Relaxed point defects in Ti3O5 (C2/m)

Each is one defect in a periodic cell, named by the atoms that it adds and removes. Nearby atoms may have rearranged, and its site needn't be the most stable one. Unless it was free, the lattice is the bulk crystal's, which may come from another functional.

One O vacancy (O59Ti36), relaxed in r2SCAN+U:
95
Lattice="-0.3258 -3.8064 9.5488 -9.8987 -3.8064 0.0048 -19.4716 -15.2255 -9.5391" pbc="T T T"
O -24.914 -17.19 -8.052
O -19.966 -15.224 -8.06
Ti -21.703 -15.225 -7.007
Ti -16.742 -13.308 -7.017
O -23.547 -15.228 -6.262
O -18.568 -13.345 -6.284
Ti -23.924 -17.129 -6.072
Ti -18.987 -15.215 -6.109
O -25.802 -17.224 -5.397
O -20.864 -15.225 -5.393
O -18.397 -11.437 -4.157
O -13.449 -9.517 -4.159
O -23.342 -17.136 -4.148
O -18.401 -15.225 -4.148
Ti -20.28 -15.227 -3.456
Ti -15.328 -13.325 -3.454
Ti -15.331 -9.51 -3.461
Ti -10.378 -7.61 -3.459
O -20.679 -17.128 -3.271
O -20.678 -13.322 -3.272
O -15.733 -11.422 -3.291
O -25.624 -19.031 -3.239
Ti -22.522 -17.127 -2.528
Ti -17.567 -15.226 -2.539
Ti -17.567 -11.42 -2.538
Ti -12.618 -9.515 -2.541
O -27.079 -20.935 -2.299
O -22.125 -19.033 -2.301
O -22.128 -15.224 -2.303
O -17.179 -13.32 -2.299
O -12.226 -7.613 -2.31
O -7.279 -5.709 -2.319
O -24.265 -17.128 -1.472
O -19.307 -15.236 -1.474
O -14.36 -9.512 -1.487
O -9.409 -7.604 -1.484
O -21.565 -17.129 -0.566
O -16.616 -15.232 -0.555
O -16.612 -11.411 -0.567
O -11.661 -9.516 -0.575
O -11.663 -5.708 -0.574
O -6.724 -3.806 -0.59
Ti -26.045 -20.943 -0.406
Ti -21.105 -19.032 -0.413
Ti -21.094 -15.225 -0.41
Ti -16.152 -13.323 -0.409
Ti -11.192 -7.613 -0.412
Ti -6.246 -5.698 -0.422
Ti -23.456 -17.127 0.422
Ti -18.498 -15.231 0.425
Ti -13.548 -9.514 0.415
Ti -8.598 -7.605 0.416
Ti -8.626 -3.806 0.44
Ti -3.653 -1.908 0.413
O -22.993 -19.034 0.58
O -18.019 -17.154 0.621
O -18.043 -13.322 0.576
O -13.087 -11.417 0.578
O -13.076 -7.614 0.578
O -8.123 -5.687 0.606
O -20.283 -15.243 1.491
O -15.34 -13.32 1.49
O -10.376 -7.597 1.483
O -5.437 -5.65 1.481
O -22.423 -17.13 2.315
O -17.483 -15.214 2.319
O -12.506 -9.52 2.309
O -7.581 -7.619 2.307
O -2.615 -1.899 2.302
Ti -17.087 -13.322 2.542
Ti -12.124 -11.422 2.538
Ti -12.127 -7.612 2.543
Ti -7.167 -5.721 2.519
O -13.969 -11.417 3.279
O -9.031 -9.512 3.289
O -8.979 -5.674 3.261
O -4.038 -3.807 3.28
Ti -19.313 -15.227 3.46
Ti -14.373 -13.323 3.459
Ti -14.351 -9.519 3.469
Ti -9.407 -7.594 3.453
O -6.324 -5.61 4.136
O -16.252 -13.323 4.159
O -11.296 -11.434 4.157
O -11.284 -7.599 4.154
O -13.767 -9.508 5.392
O -8.826 -7.594 5.387
Ti -10.705 -7.613 6.088
Ti -5.755 -5.706 6.087
O -6.161 -7.608 6.25
O -11.103 -9.516 6.265
Ti -12.95 -9.518 7.014
Ti -8.005 -7.608 7.013
O -9.733 -7.613 8.07
O -4.789 -5.715 8.065
